Relaxed structures from a DFT study of CH2 adsorbed on Rh(111) precovered with 7.9 CH3 per nm²

They can include metastable forms and reference structures, such as a clean host or a free molecule. Learned potentials proposed many of the starting structures, and made any amorphous part.

A slab (C9H26Rh64), relaxed in rev-vdW-DF2 with the first 32 atoms held:
99
Lattice="10.7803 0 0 -5.3901 9.336 0 0 0 22.5" pbc="T T F"
Rh 0 1.556 6
Rh 2.695 1.556 6
Rh 5.39 1.556 6
Rh 8.085 1.556 6
Rh -1.347 3.89 6
Rh 1.347 3.89 6
Rh 4.043 3.89 6
Rh 6.738 3.89 6
Rh -2.695 6.224 6
Rh 0 6.224 6
Rh 2.695 6.224 6
Rh 5.39 6.224 6
Rh -4.043 8.558 6
Rh -1.348 8.558 6
Rh 1.348 8.558 6
Rh 4.043 8.558 6
Rh 1.347 0.778 8.2
Rh 4.043 0.778 8.2
Rh 6.738 0.778 8.2
Rh 9.433 0.778 8.2
Rh 0 3.112 8.2
Rh 2.695 3.112 8.2
Rh 5.39 3.112 8.2
Rh 8.085 3.112 8.2
Rh -1.347 5.446 8.2
Rh 1.347 5.446 8.2
Rh 4.043 5.446 8.2
Rh 6.738 5.446 8.2
Rh -2.695 7.78 8.2
Rh 0 7.78 8.2
Rh 2.695 7.78 8.2
Rh 5.39 7.78 8.2
Rh 2.697 0.009 10.35
Rh 9.426 2.337 10.334
Rh 5.397 0.012 10.389
Rh 1.349 2.342 10.37
Rh 4.037 2.338 10.382
Rh 6.716 2.331 10.375
Rh -2.704 4.683 10.358
Rh 0.011 4.67 10.363
Rh 2.707 4.675 10.414
Rh 5.387 4.685 10.393
Rh -1.356 7.004 10.355
Rh 1.35 7.009 10.358
Rh 4.046 7.009 10.405
Rh 6.725 7.008 10.404
Rh 2.678 9.332 10.408
Rh 5.379 9.324 10.364
Rh -0.015 1.575 12.473
Rh 8.076 1.584 12.509
Rh -1.342 3.895 12.518
Rh 6.751 3.936 12.525
Rh -0.017 6.221 12.473
Rh -1.343 8.544 12.474
Rh -4.021 8.557 12.543
Rh 2.651 1.515 12.575
Rh 1.318 3.888 12.645
Rh 4.021 3.875 12.552
Rh 2.682 6.246 12.551
Rh -2.654 6.251 12.637
Rh 4.068 8.618 12.637
Rh 5.396 6.238 12.658
Rh 5.353 1.591 12.804
Rh 1.353 8.545 12.788
C 8.188 3.195 14.216
C 5.885 0.292 14.253
C 2.168 0.504 14.39
H 2.402 6.292 14.434
C 1.771 7.251 14.448
C 4.695 2.709 14.509
H 4.177 3.728 14.463
H -3.884 8.926 14.498
C 9.67 0.033 14.592
H 8.13 2.173 14.641
H 7.331 3.772 14.626
H -0.516 0.96 14.711
H -1.682 3.666 14.655
C 1.122 3.857 14.726
C 5.37 6.163 14.746
C -2.153 6.397 14.668
H -0.324 9.122 14.803
H 3.109 0.23 14.884
H -1.14 6.023 14.886
H 0.819 6.921 14.891
H 8.683 0.219 15.032
H 6.592 0.698 14.999
H 1.65 1.282 14.968
H -2.229 7.431 15.03
H 4.003 2.089 15.09
H 5.593 2.914 15.107
H 0.531 2.988 15.05
H 0.624 4.768 15.087
H 5.765 5.2 15.097
H 4.348 6.288 15.125
H 6.008 6.966 15.135
H 2.125 3.795 15.173
H -2.877 5.775 15.209
H 2.306 7.884 15.167
H 4.786 8.57 15.15

A slab (C9H26Rh64), relaxed in rev-vdW-DF2 with the first 32 atoms held:
99
Lattice="10.7803 0 0 -5.3901 9.336 0 0 0 22.5" pbc="T T F"
Rh 0 1.556 6
Rh 2.695 1.556 6
Rh 5.39 1.556 6
Rh 8.085 1.556 6
Rh -1.347 3.89 6
Rh 1.347 3.89 6
Rh 4.043 3.89 6
Rh 6.738 3.89 6
Rh -2.695 6.224 6
Rh 0 6.224 6
Rh 2.695 6.224 6
Rh 5.39 6.224 6
Rh -4.043 8.558 6
Rh -1.348 8.558 6
Rh 1.348 8.558 6
Rh 4.043 8.558 6
Rh 1.347 0.778 8.2
Rh 4.043 0.778 8.2
Rh 6.738 0.778 8.2
Rh 9.433 0.778 8.2
Rh 0 3.112 8.2
Rh 2.695 3.112 8.2
Rh 5.39 3.112 8.2
Rh 8.085 3.112 8.2
Rh -1.347 5.446 8.2
Rh 1.347 5.446 8.2
Rh 4.043 5.446 8.2
Rh 6.738 5.446 8.2
Rh -2.695 7.78 8.2
Rh 0 7.78 8.2
Rh 2.695 7.78 8.2
Rh 5.39 7.78 8.2
Rh 1.351 2.34 10.34
Rh -4.047 7.009 10.343
Rh 2.693 0.01 10.395
Rh 8.068 0.005 10.418
Rh 10.772 0.011 10.371
Rh 4.035 2.321 10.368
Rh 6.732 2.321 10.415
Rh 9.415 2.331 10.401
Rh -0.015 4.656 10.358
Rh 2.699 4.673 10.356
Rh 5.399 4.658 10.359
Rh 8.084 4.665 10.396
Rh -1.344 7.012 10.361
Rh 1.344 7.004 10.394
Rh 4.019 7.007 10.363
Rh 0.005 9.326 10.398
Rh -0.018 1.579 12.533
Rh 1.354 3.872 12.539
Rh 4.046 3.893 12.475
Rh -2.715 6.23 12.527
Rh 0.031 6.186 12.513
Rh 5.376 6.195 12.468
Rh -4.132 8.551 12.549
Rh 4.014 8.564 12.547
Rh 5.38 1.538 12.559
Rh -1.354 3.93 12.623
Rh 6.707 3.916 12.645
Rh 2.697 6.166 12.633
Rh -1.393 8.489 12.583
Rh 8.075 1.582 12.66
Rh 1.341 8.52 12.652
Rh 2.743 1.524 12.775
C 1.378 2.411 13.946
H 0.434 1.77 14.29
C -2.082 7.62 14.401
C 5.524 8.291 14.362
H 5.106 1.476 14.475
C 3.972 1.604 14.501
C -0.847 4.624 14.55
H -2.685 6.665 14.489
H 4.406 8.423 14.498
H -0.154 5.492 14.628
C 2.972 5.634 14.641
C 8.226 1.648 14.748
C 6.353 4.278 14.676
C 1.224 8.297 14.73
H 3.624 4.758 14.799
H 5.749 7.314 14.816
H 1.667 2.842 14.923
H 5.911 5.265 14.885
H -2.697 8.368 14.912
H 3.814 2.563 15.012
H 0.86 7.303 15.013
H -1.158 7.431 14.961
H -4.82 9.094 14.978
H 3.639 0.778 15.144
H 8.835 0.806 15.098
H 8.682 2.585 15.073
H 5.68 3.509 15.076
H -0.352 3.79 15.063
H -1.766 4.901 15.08
H 1.992 5.42 15.09
H 3.43 6.499 15.143
H 2.228 8.432 15.147
H 0.551 9.062 15.137
H 7.215 1.565 15.164
H 7.319 4.201 15.187

A slab (C9H26Rh64), relaxed in rev-vdW-DF2 with the first 32 atoms held:
99
Lattice="10.7803 0 0 -5.3901 9.336 0 0 0 22.5" pbc="T T F"
Rh 0 1.556 6
Rh 2.695 1.556 6
Rh 5.39 1.556 6
Rh 8.085 1.556 6
Rh -1.347 3.89 6
Rh 1.347 3.89 6
Rh 4.043 3.89 6
Rh 6.738 3.89 6
Rh -2.695 6.224 6
Rh 0 6.224 6
Rh 2.695 6.224 6
Rh 5.39 6.224 6
Rh -4.043 8.558 6
Rh -1.348 8.558 6
Rh 1.348 8.558 6
Rh 4.043 8.558 6
Rh 1.347 0.778 8.2
Rh 4.043 0.778 8.2
Rh 6.738 0.778 8.2
Rh 9.433 0.778 8.2
Rh 0 3.112 8.2
Rh 2.695 3.112 8.2
Rh 5.39 3.112 8.2
Rh 8.085 3.112 8.2
Rh -1.347 5.446 8.2
Rh 1.347 5.446 8.2
Rh 4.043 5.446 8.2
Rh 6.738 5.446 8.2
Rh -2.695 7.78 8.2
Rh 0 7.78 8.2
Rh 2.695 7.78 8.2
Rh 5.39 7.78 8.2
Rh 0 0.001 10.345
Rh 1.339 7.003 10.337
Rh 5.379 0.002 10.38
Rh 8.067 0.025 10.371
Rh 1.337 2.342 10.354
Rh 4.057 2.334 10.351
Rh 9.417 2.349 10.405
Rh 6.748 2.355 10.389
Rh -0.022 4.662 10.394
Rh 2.692 4.667 10.364
Rh 5.405 4.67 10.409
Rh 8.08 4.672 10.435
Rh -1.351 6.998 10.379
Rh 4.048 6.999 10.365
Rh 6.74 6.993 10.388
Rh -2.694 9.323 10.367
Rh -0.02 1.567 12.538
Rh 2.688 1.573 12.458
Rh 4.032 3.919 12.514
Rh 0.016 6.222 12.521
Rh 2.674 6.239 12.534
Rh 1.343 8.527 12.538
Rh 4.013 8.561 12.47
Rh 5.361 1.524 12.563
Rh 8.069 1.53 12.629
Rh 1.382 3.878 12.596
Rh -2.706 6.251 12.562
Rh 5.354 6.253 12.637
Rh -4.114 8.615 12.571
Rh -1.332 3.896 12.661
Rh 6.698 3.866 12.655
Rh -1.402 8.559 12.795
C 4.556 0.643 14.174
C 1.493 7.041 14.251
C 0.828 0.375 14.358
H 0.172 1.299 14.471
C 2.153 3.728 14.546
H -2.583 6.456 14.475
C -2.053 7.471 14.512
C 8.254 0.957 14.644
H 3.75 1.18 14.714
C 6.332 3.713 14.717
H 3.253 3.834 14.676
C -1.106 4.061 14.736
H 0.628 6.484 14.662
C 5.038 6.548 14.685
H 2.406 6.568 14.679
H 1.461 8.065 14.683
H 8.798 0.011 14.81
H 1.774 0.647 14.847
H 5.274 0.259 14.919
H 4.409 7.423 14.908
H 1.862 2.765 14.989
H 5.268 3.611 14.968
H -0.636 5.008 15.03
H -5.087 8.952 14.951
H 7.247 0.857 15.069
H 6.87 2.849 15.113
H -0.478 3.24 15.104
H 1.682 4.543 15.112
H 4.555 5.655 15.103
H -1.151 7.264 15.105
H -2.734 8.103 15.093
H 8.795 1.763 15.153
H -2.104 4.001 15.18
H 6.716 4.643 15.154
H 6.021 6.688 15.156

A slab (C9H26Rh64), relaxed in rev-vdW-DF2 with the first 32 atoms held:
99
Lattice="10.7803 0 0 -5.3901 9.336 0 0 0 22.5" pbc="T T F"
Rh 0 1.556 6
Rh 2.695 1.556 6
Rh 5.39 1.556 6
Rh 8.085 1.556 6
Rh -1.347 3.89 6
Rh 1.347 3.89 6
Rh 4.043 3.89 6
Rh 6.738 3.89 6
Rh -2.695 6.224 6
Rh 0 6.224 6
Rh 2.695 6.224 6
Rh 5.39 6.224 6
Rh -4.043 8.558 6
Rh -1.348 8.558 6
Rh 1.348 8.558 6
Rh 4.043 8.558 6
Rh 1.347 0.778 8.2
Rh 4.043 0.778 8.2
Rh 6.738 0.778 8.2
Rh 9.433 0.778 8.2
Rh 0 3.112 8.2
Rh 2.695 3.112 8.2
Rh 5.39 3.112 8.2
Rh 8.085 3.112 8.2
Rh -1.347 5.446 8.2
Rh 1.347 5.446 8.2
Rh 4.043 5.446 8.2
Rh 6.738 5.446 8.2
Rh -2.695 7.78 8.2
Rh 0 7.78 8.2
Rh 2.695 7.78 8.2
Rh 5.39 7.78 8.2
Rh 2.681 0.002 10.345
Rh 6.73 7.008 10.347
Rh 5.4 0.022 10.361
Rh 8.08 0.018 10.426
Rh 10.759 0.013 10.39
Rh 1.334 2.324 10.386
Rh 4.057 2.344 10.372
Rh 6.758 2.34 10.41
Rh 9.428 2.32 10.408
Rh -0.021 4.673 10.369
Rh 2.694 4.662 10.357
Rh 5.398 4.662 10.379
Rh 8.081 4.666 10.4
Rh -1.339 6.997 10.359
Rh 1.346 7.001 10.376
Rh 4.032 7.025 10.366
Rh -1.349 8.576 12.445
Rh 2.697 1.581 12.529
Rh 1.328 3.887 12.485
Rh -2.734 6.244 12.527
Rh 2.686 6.215 12.508
Rh 5.366 6.228 12.477
Rh 0.027 1.543 12.645
Rh 5.336 1.596 12.592
Rh -1.35 3.911 12.589
Rh 3.99 3.946 12.607
Rh 6.719 3.921 12.648
Rh -4.025 8.546 12.563
Rh 4.047 8.54 12.629
Rh 1.337 8.552 12.55
Rh 8.053 1.569 12.662
Rh -0.005 6.259 12.77
C -0.534 4.854 14.163
C 4.259 1.421 14.42
C -3.215 7.745 14.367
H 3.135 1.447 14.526
C 3.298 4.599 14.49
H -2.798 6.709 14.512
C 0.511 7.396 14.499
H 1.057 8.398 14.477
H 2.81 5.594 14.603
C 4.159 7.961 14.643
C 0.427 1.656 14.705
H 0.317 4.387 14.696
C 6.647 4.377 14.692
C 7.844 1.516 14.752
H 4.692 7.012 14.819
H -2.475 8.428 14.809
H 4.578 0.483 14.898
H 2.607 3.857 14.918
H -1.251 5.219 14.921
H 6.151 5.335 14.909
H 4.61 2.282 15.004
H 1.103 2.485 14.958
H -0.427 7.61 15.032
H -4.133 7.753 14.973
H 8.364 0.632 15.126
H 0.878 0.722 15.062
H 6.793 1.489 15.057
H 8.313 2.427 15.141
H 7.668 4.406 15.092
H 4.216 4.639 15.091
H 1.144 6.756 15.13
H 3.146 7.861 15.054
H -0.54 1.824 15.191
H 6.093 3.564 15.177
H 4.692 8.77 15.157

A slab (C8H24Rh64), relaxed in rev-vdW-DF2 with the first 32 atoms held:
96
Lattice="10.7803 0 0 -5.3901 9.336 0 0 0 22.5" pbc="T T F"
Rh 0 1.556 6
Rh 2.695 1.556 6
Rh 5.39 1.556 6
Rh 8.085 1.556 6
Rh -1.347 3.89 6
Rh 1.347 3.89 6
Rh 4.043 3.89 6
Rh 6.738 3.89 6
Rh -2.695 6.224 6
Rh 0 6.224 6
Rh 2.695 6.224 6
Rh 5.39 6.224 6
Rh -4.043 8.558 6
Rh -1.348 8.558 6
Rh 1.348 8.558 6
Rh 4.043 8.558 6
Rh 1.347 0.778 8.2
Rh 4.043 0.778 8.2
Rh 6.738 0.778 8.2
Rh 9.433 0.778 8.2
Rh 0 3.112 8.2
Rh 2.695 3.112 8.2
Rh 5.39 3.112 8.2
Rh 8.085 3.112 8.2
Rh -1.347 5.446 8.2
Rh 1.347 5.446 8.2
Rh 4.043 5.446 8.2
Rh 6.738 5.446 8.2
Rh -2.695 7.78 8.2
Rh 0 7.78 8.2
Rh 2.695 7.78 8.2
Rh 5.39 7.78 8.2
Rh 2.7 0.003 10.388
Rh 8.069 0.009 10.417
Rh 10.771 0.003 10.354
Rh 1.347 2.327 10.361
Rh 4.041 2.318 10.373
Rh 6.736 2.333 10.389
Rh 9.412 2.335 10.381
Rh -0.014 4.662 10.361
Rh 2.693 4.678 10.36
Rh 5.398 4.663 10.366
Rh 8.077 4.674 10.406
Rh -4.042 7.012 10.354
Rh -1.342 7.015 10.369
Rh 1.344 7.011 10.403
Rh 4.022 7.008 10.366
Rh 0.006 9.33 10.393
Rh 5.373 1.54 12.518
Rh -0.009 1.591 12.5
Rh 1.363 3.872 12.485
Rh 4.032 3.873 12.492
Rh -2.716 6.243 12.542
Rh 0.026 6.196 12.528
Rh 5.378 6.202 12.476
Rh 4.011 8.575 12.548
Rh -1.321 3.914 12.6
Rh 6.7 3.91 12.648
Rh 2.71 6.19 12.637
Rh -1.402 8.542 12.597
Rh -4.133 8.602 12.557
Rh 1.323 8.552 12.647
Rh 2.691 1.573 12.654
Rh 8.085 1.602 12.654
C -0.61 4.681 14.439
C -2.102 7.677 14.408
C 5.485 8.425 14.354
H -0.113 5.684 14.536
H -2.677 6.7 14.493
H 4.353 8.42 14.472
C 8.344 1.721 14.731
C 2.767 1.809 14.728
C 6.328 4.229 14.681
C 2.946 5.742 14.667
C 1.166 8.481 14.731
H 0.094 3.954 14.878
H 3.653 4.92 14.86
H 5.862 5.203 14.9
H 5.801 7.494 14.851
H -2.73 8.416 14.919
H -4.971 9.301 14.937
H 8.837 2.649 15.032
H 2.861 2.868 15.011
H -1.175 7.512 14.97
H 8.942 0.871 15.08
H 3.633 1.251 15.114
H 5.669 3.43 15.055
H -1.52 4.753 15.053
H 1.971 5.47 15.092
H 0.801 7.502 15.064
H 0.481 9.271 15.072
H 1.839 1.408 15.165
H 7.338 1.674 15.164
H 7.299 4.171 15.19
H 3.32 6.651 15.16
H 2.164 8.646 15.151
